Relaxed surfaces of MgTi4N5 (I4/m)

Miller indices refer to the conventional cell with roughly a = 6.7 Å, c = 4.2 Å. A slab's termination, or an adsorbate's site, needn't be the most stable one. Unless it was free, the lattice is the bulk crystal's, which may come from another functional.

A (310) slab with H added as an adsorbate (HMg10N50Ti40), relaxed in r2SCAN with the first 60 atoms held:
101
Lattice="8.4496 0 0 2.1124 10.5992 0 0 0 23.2327" pbc="T T F"
Mg 4.225 8.476 6.005
Mg 8.45 8.476 6.005
N 2.112 0.062 6.108
N 6.337 0.062 6.108
N 4.225 2.116 6.088
N 8.45 2.116 6.088
N 2.112 4.25 6.085
N 6.337 4.25 6.085
N 4.225 6.303 6.091
N 8.45 6.303 6.091
N 2.112 8.488 6.117
N 6.337 8.488 6.117
Ti 4.225 0.02 6.216
Ti 8.45 0.02 6.216
Ti 2.112 6.335 6.249
Ti 6.337 6.335 6.249
Ti 2.112 2.143 6.259
Ti 6.337 2.143 6.259
Ti 4.225 4.232 6.274
Ti 8.45 4.232 6.274
N 4.225 0.011 8.21
N 8.45 0.011 8.21
N 2.112 2.106 8.226
N 6.337 2.106 8.226
N 4.225 4.246 8.232
N 8.45 4.246 8.232
N 2.112 6.378 8.231
Ti 4.225 6.416 8.234
N 6.337 6.378 8.231
Ti 8.45 6.416 8.234
Ti 2.112 8.51 8.197
Ti 6.337 8.51 8.197
Ti 4.225 2.109 8.254
Ti 8.45 2.109 8.254
Mg 2.112 4.248 8.273
Mg 6.337 4.248 8.273
N 4.225 8.469 8.26
N 8.45 8.469 8.26
Ti 4.225 10.539 8.254
Ti 8.45 10.539 8.254
Ti 2.112 2.122 10.337
Ti 6.337 2.122 10.337
Ti 2.112 6.348 10.347
Ti 6.337 6.348 10.347
N 2.112 8.465 10.343
N 6.337 8.465 10.343
Mg 0 0 10.366
N 2.112 0 10.366
Mg 4.225 0 10.366
N 6.337 0 10.366
N 4.225 2.134 10.39
N 8.45 2.134 10.39
N 2.112 4.22 10.372
N 6.337 4.22 10.372
Ti 4.225 4.251 10.386
Ti 8.45 4.251 10.386
N 4.225 6.379 10.36
N 8.45 6.379 10.36
Ti 4.225 8.478 10.395
Ti 8.45 8.478 10.395
Ti 2.157 0.049 12.47
Ti 6.293 0.051 12.47
N 2.108 2.124 12.471
N 6.342 2.125 12.472
Ti 2.117 4.187 12.505
N 4.225 4.213 12.501
Ti 6.332 4.182 12.506
N 8.45 4.214 12.504
N 2.112 6.348 12.498
Mg 8.448 6.348 12.46
Mg 4.226 6.351 12.46
N 6.337 6.353 12.501
Ti 2.112 8.477 12.487
N 4.224 8.488 12.507
Ti 6.338 8.502 12.48
N 8.45 8.487 12.508
N 2.113 10.584 12.534
N 6.337 10.59 12.535
Ti 4.225 2.061 12.579
Ti 8.45 2.085 12.555
Ti 4.222 4.266 14.485
Ti 8.452 4.267 14.488
Ti 2.112 6.366 14.462
Ti 6.338 6.364 14.456
Ti 4.213 8.448 14.483
Ti 8.462 8.447 14.483
Ti 2.112 10.553 14.505
N 8.449 2.102 14.604
N 4.225 2.177 14.561
N 2.109 4.289 14.642
N 6.34 4.292 14.64
N 4.226 6.346 14.647
N 8.447 6.342 14.646
N 2.112 8.475 14.648
N 6.336 8.472 14.642
N 4.211 10.526 14.589
N 8.464 10.524 14.588
Ti 6.335 10.506 14.723
Mg 2.119 2.11 14.758
Mg 6.33 2.11 14.759
H 4.226 0.142 16.475

A (310) slab with H added as an adsorbate (HMg10N50Ti40), relaxed in r2SCAN with the first 60 atoms held:
101
Lattice="8.4496 0 0 2.1124 10.5992 0 0 0 23.2327" pbc="T T F"
Mg 4.225 8.476 6.005
Mg 8.45 8.476 6.005
N 2.112 0.062 6.108
N 6.337 0.062 6.108
N 4.225 2.116 6.088
N 8.45 2.116 6.088
N 2.112 4.25 6.085
N 6.337 4.25 6.085
N 4.225 6.303 6.091
N 8.45 6.303 6.091
N 2.112 8.488 6.117
N 6.337 8.488 6.117
Ti 4.225 0.02 6.216
Ti 8.45 0.02 6.216
Ti 2.112 6.335 6.249
Ti 6.337 6.335 6.249
Ti 2.112 2.143 6.259
Ti 6.337 2.143 6.259
Ti 4.225 4.232 6.274
Ti 8.45 4.232 6.274
N 4.225 0.011 8.21
N 8.45 0.011 8.21
N 2.112 2.106 8.226
N 6.337 2.106 8.226
N 4.225 4.246 8.232
N 8.45 4.246 8.232
N 2.112 6.378 8.231
Ti 4.225 6.416 8.234
N 6.337 6.378 8.231
Ti 8.45 6.416 8.234
Ti 2.112 8.51 8.197
Ti 6.337 8.51 8.197
Ti 4.225 2.109 8.254
Ti 8.45 2.109 8.254
Mg 2.112 4.248 8.273
Mg 6.337 4.248 8.273
N 4.225 8.469 8.26
N 8.45 8.469 8.26
Ti 4.225 10.539 8.254
Ti 8.45 10.539 8.254
Ti 2.112 2.122 10.337
Ti 6.337 2.122 10.337
Ti 2.112 6.348 10.347
Ti 6.337 6.348 10.347
N 2.112 8.465 10.343
N 6.337 8.465 10.343
Mg 0 0 10.366
N 2.112 0 10.366
Mg 4.225 0 10.366
N 6.337 0 10.366
N 4.225 2.134 10.39
N 8.45 2.134 10.39
N 2.112 4.22 10.372
N 6.337 4.22 10.372
Ti 4.225 4.251 10.386
Ti 8.45 4.251 10.386
N 4.225 6.379 10.36
N 8.45 6.379 10.36
Ti 4.225 8.478 10.395
Ti 8.45 8.478 10.395
Ti 4.225 2.093 12.441
Mg 4.224 6.362 12.448
Ti 2.121 0.059 12.474
Ti 6.329 0.059 12.473
N 2.126 2.13 12.487
N 6.324 2.131 12.486
Ti 8.449 2.085 12.536
Ti 2.113 4.193 12.506
N 4.225 4.234 12.511
Ti 6.337 4.198 12.508
N 8.45 4.219 12.499
N 6.341 6.347 12.489
Mg 8.45 6.349 12.452
N 2.108 6.353 12.492
Ti 2.11 8.487 12.486
N 4.224 8.488 12.507
Ti 6.339 8.473 12.494
N 8.45 8.489 12.504
N 2.113 10.589 12.518
N 6.337 10.594 12.522
Ti 8.448 4.261 14.485
Ti 4.226 4.381 14.486
Ti 2.087 6.376 14.453
Ti 6.363 6.385 14.455
Ti 4.203 8.449 14.477
Ti 8.47 8.447 14.476
Ti 6.339 10.45 14.52
Ti 2.11 10.565 14.514
N 8.449 2.117 14.614
N 8.452 6.346 14.645
N 4.221 6.359 14.645
N 4.229 10.529 14.63
N 8.445 10.531 14.63
Mg 2.088 2.119 14.696
Mg 6.362 2.12 14.696
N 2.121 4.301 14.65
N 6.328 4.299 14.65
N 2.111 8.483 14.657
N 6.338 8.467 14.671
N 4.225 2.11 14.832
H 4.225 2.141 15.86

A (001) slab with H added as an adsorbate (HMg5N25Ti20), relaxed in r2SCAN with the first 30 atoms held:
51
Lattice="6.7035 0 0 0 6.7035 0 0 0 23.1496" pbc="T T F"
Mg 3.352 3.352 5.999
N 0 0 6.054
N 2.678 1.29 6.076
N 5.414 2.678 6.076
N 1.29 4.025 6.076
N 4.025 5.414 6.076
Ti 4.69 0.672 6.227
Ti 0.672 2.013 6.227
Ti 6.031 4.69 6.227
Ti 2.013 6.031 6.227
Mg 0 0 8.239
N 4.677 0.659 8.195
Ti 2.69 1.388 8.219
N 0.659 2.027 8.195
Ti 5.315 2.69 8.219
N 3.352 3.352 8.203
Ti 1.388 4.014 8.219
N 6.044 4.677 8.195
Ti 4.014 5.315 8.219
N 2.027 6.044 8.195
N 0 0 10.325
Ti 4.69 0.724 10.325
N 2.691 1.318 10.325
Ti 0.724 2.013 10.325
N 5.386 2.691 10.325
Mg 3.352 3.352 10.325
N 1.318 4.012 10.325
Ti 5.979 4.69 10.325
N 4.012 5.386 10.325
Ti 2.013 5.979 10.325
Mg 0.007 0.018 12.423
Ti 2.663 1.409 12.428
N 0.663 2.036 12.436
Ti 5.37 2.675 12.432
Ti 1.362 3.993 12.434
Ti 4.01 5.3 12.43
N 4.668 0.66 12.463
N 3.347 3.348 12.45
N 6.039 4.677 12.459
N 2.028 6.037 12.464
Ti 4.688 0.669 14.421
Ti 6.035 4.696 14.43
Ti 2.015 6.031 14.423
N 2.693 1.274 14.533
N 1.284 4.054 14.537
N 5.404 2.67 14.555
N 4.019 5.411 14.561
N 6.694 6.693 14.594
Ti 0.649 1.997 14.671
Mg 3.338 3.343 14.685
H 0.817 2.075 16.41

A (001) slab with H added as an adsorbate (HMg5N25Ti20), relaxed in r2SCAN with the first 30 atoms held:
51
Lattice="6.7035 0 0 0 6.7035 0 0 0 23.1496" pbc="T T F"
Mg 3.352 3.352 5.999
N 0 0 6.054
N 2.678 1.29 6.076
N 5.414 2.678 6.076
N 1.29 4.025 6.076
N 4.025 5.414 6.076
Ti 4.69 0.672 6.227
Ti 0.672 2.013 6.227
Ti 6.031 4.69 6.227
Ti 2.013 6.031 6.227
Mg 0 0 8.239
N 4.677 0.659 8.195
Ti 2.69 1.388 8.219
N 0.659 2.027 8.195
Ti 5.315 2.69 8.219
N 3.352 3.352 8.203
Ti 1.388 4.014 8.219
N 6.044 4.677 8.195
Ti 4.014 5.315 8.219
N 2.027 6.044 8.195
N 0 0 10.325
Ti 4.69 0.724 10.325
N 2.691 1.318 10.325
Ti 0.724 2.013 10.325
N 5.386 2.691 10.325
Mg 3.352 3.352 10.325
N 1.318 4.012 10.325
Ti 5.979 4.69 10.325
N 4.012 5.386 10.325
Ti 2.013 5.979 10.325
Mg 0 0 12.407
N 4.688 0.653 12.449
Ti 2.693 1.391 12.442
N 0.653 2.016 12.449
Ti 5.312 2.692 12.443
N 3.352 3.352 12.445
Ti 1.392 4.011 12.442
N 6.051 4.688 12.449
Ti 4.011 5.312 12.443
N 2.016 6.05 12.449
Ti 4.609 0.728 14.411
Ti 0.728 2.094 14.41
Ti 5.976 4.609 14.411
Ti 2.094 5.975 14.41
N 2.673 1.3 14.597
N 5.402 2.674 14.597
N 1.302 4.03 14.597
N 4.03 5.401 14.597
N 6.703 0 14.746
Mg 3.352 3.351 14.653
H 0 6.702 15.773
